Relaxed surfaces of Y2Ca6O9 (P-31m)

Miller indices refer to the conventional cell with roughly a = 5.9 Å, c = 8.1 Å. A slab's termination, or an adsorbate's site, needn't be the most stable one. Unless it was free, the lattice is the bulk crystal's, which may come from another functional.

A (2-1-12) slab (30 Ca, 45 O and 10 Y atoms), relaxed in r2SCAN:
85
Lattice="10.1406 0 0 0 10.1681 0 0 0 25.237" pbc="T T F"
O 3.534 0 7.552
Ca 1.706 5.084 7.745
Ca 8.281 5.084 7.778
O 0.01 0 7.91
O 6.617 0 7.917
Ca 1.672 1.629 7.915
Ca 8.485 1.693 7.876
Y 5.039 1.752 7.899
O 6.814 3.156 7.88
O 10.122 3.393 7.865
O 10.122 6.775 7.865
O 6.814 7.012 7.88
Y 5.039 8.416 7.899
Ca 1.672 8.539 7.915
Ca 8.485 8.476 7.876
O 3.288 3.148 8.016
O 3.288 7.021 8.016
O 1.785 5.084 9.986
O 5.09 1.858 10.097
O 5.09 8.31 10.097
Ca 0.005 0 10.216
Ca 6.707 0 10.23
O 8.418 1.678 10.235
Y 3.329 3.404 10.237
Ca 6.73 3.438 10.195
Ca 10.095 3.447 10.216
O 8.404 5.084 10.168
Ca 6.73 6.731 10.195
Ca 10.095 6.721 10.216
Y 3.329 6.764 10.237
O 8.418 8.49 10.235
O 1.589 1.885 10.32
O 1.589 8.283 10.32
O 4.884 5.084 10.438
O 0.09 0 12.464
O 3.397 3.195 12.538
O 3.397 6.973 12.538
O 6.714 0 12.618
Y 1.644 1.697 12.618
Ca 5.03 1.65 12.597
Ca 8.399 1.65 12.64
O 6.714 3.383 12.618
Ca 8.439 5.084 12.564
O 6.714 6.786 12.618
Y 1.644 8.471 12.618
Ca 5.03 8.518 12.597
Ca 8.399 8.518 12.64
O 10.032 3.195 12.699
Ca 4.99 5.084 12.673
O 10.032 6.973 12.699
O 3.199 0 12.773
O 8.545 5.084 14.799
O 1.699 1.885 14.917
O 1.699 8.283 14.917
Ca 3.284 0 15.021
Ca 6.722 0 15.007
O 5.011 1.678 15.002
Ca 3.334 3.447 15.021
Ca 6.699 3.438 15.042
Y 10.1 3.404 15
Ca 3.334 6.721 15.021
Ca 6.699 6.731 15.042
Y 10.1 6.764 15
O 5.011 8.49 15.002
O 8.339 1.858 15.139
O 5.025 5.084 15.069
O 8.339 8.31 15.139
O 1.503 5.084 15.251
O 0.001 3.148 17.221
O 0.001 7.021 17.221
O 3.278 0 17.326
O 6.812 0 17.32
Ca 1.616 1.629 17.322
Y 8.39 1.752 17.338
Y 8.39 8.416 17.338
Ca 1.616 8.539 17.322
Ca 4.944 1.693 17.361
O 6.615 3.156 17.357
O 3.307 3.393 17.372
O 3.307 6.775 17.372
O 6.615 7.012 17.357
Ca 4.944 8.476 17.361
Ca 1.582 5.084 17.492
Ca 5.148 5.084 17.459
O 9.895 0 17.685
